Relaxed structures from a DFT study of Ta(NtBu)(NEt2)3 adsorbed on bare monoclinic ZrO2(-111)

They can include metastable forms and reference structures, such as a clean host or a free molecule. Learned potentials proposed many of the starting structures, and made any amorphous part.

The free adsorbate (C16H39N4Ta), relaxed in r2SCAN+rVV10:
60
C16H39N4Ta
Ta 0.008 0.063 -0.235
C -3.899 -0.332 0.514
C -2.938 0.832 0.786
C -3.429 2.083 0.048
C -2.89 1.112 2.292
N -1.626 0.487 0.318
H -3.957 -0.531 -0.557
H -4.903 -0.1 0.878
H -3.547 -1.236 1.013
H -4.435 2.358 0.376
H -3.452 1.9 -1.028
H -2.76 2.924 0.241
H -2.198 1.931 2.501
H -2.548 0.226 2.831
H -3.878 1.388 2.669
C -1.513 -3.385 -0.608
C -1.309 -2.342 -1.701
N -0.138 -1.497 -1.479
C 0.998 -1.796 -2.34
C 1.598 -3.185 -2.146
H -1.618 -2.889 0.359
H -0.663 -4.067 -0.545
H -2.416 -3.972 -0.792
H -2.199 -1.709 -1.752
H -1.22 -2.835 -2.678
H 1.78 -1.046 -2.161
H 0.712 -1.669 -3.396
H 0.875 -3.962 -2.395
H 1.909 -3.334 -1.11
H 2.467 -3.32 -2.794
C 2.544 1.774 -2.887
C 2.185 1.718 -1.404
N 0.751 1.68 -1.144
C 0.083 2.966 -1.314
C 0.188 3.856 -0.079
H 3.627 1.778 -3.023
H 2.147 2.675 -3.357
H 2.129 0.914 -3.415
H 2.649 2.567 -0.881
H 2.65 0.826 -0.961
H 0.498 3.492 -2.184
H -0.97 2.782 -1.537
H 1.228 4.058 0.181
H -0.309 4.815 -0.243
H -0.285 3.361 0.772
C 1.916 0.861 3.369
C 0.858 -0.052 2.757
N 1.113 -0.394 1.365
C 2.312 -1.191 1.132
C 2.265 -2.584 1.751
H 1.626 1.151 4.381
H 2.029 1.766 2.768
H 2.891 0.374 3.436
H -0.111 0.447 2.794
H 0.764 -0.96 3.369
H 2.446 -1.303 0.047
H 3.21 -0.66 1.48
H 3.145 -3.162 1.46
H 2.246 -2.538 2.84
H 1.371 -3.114 1.417
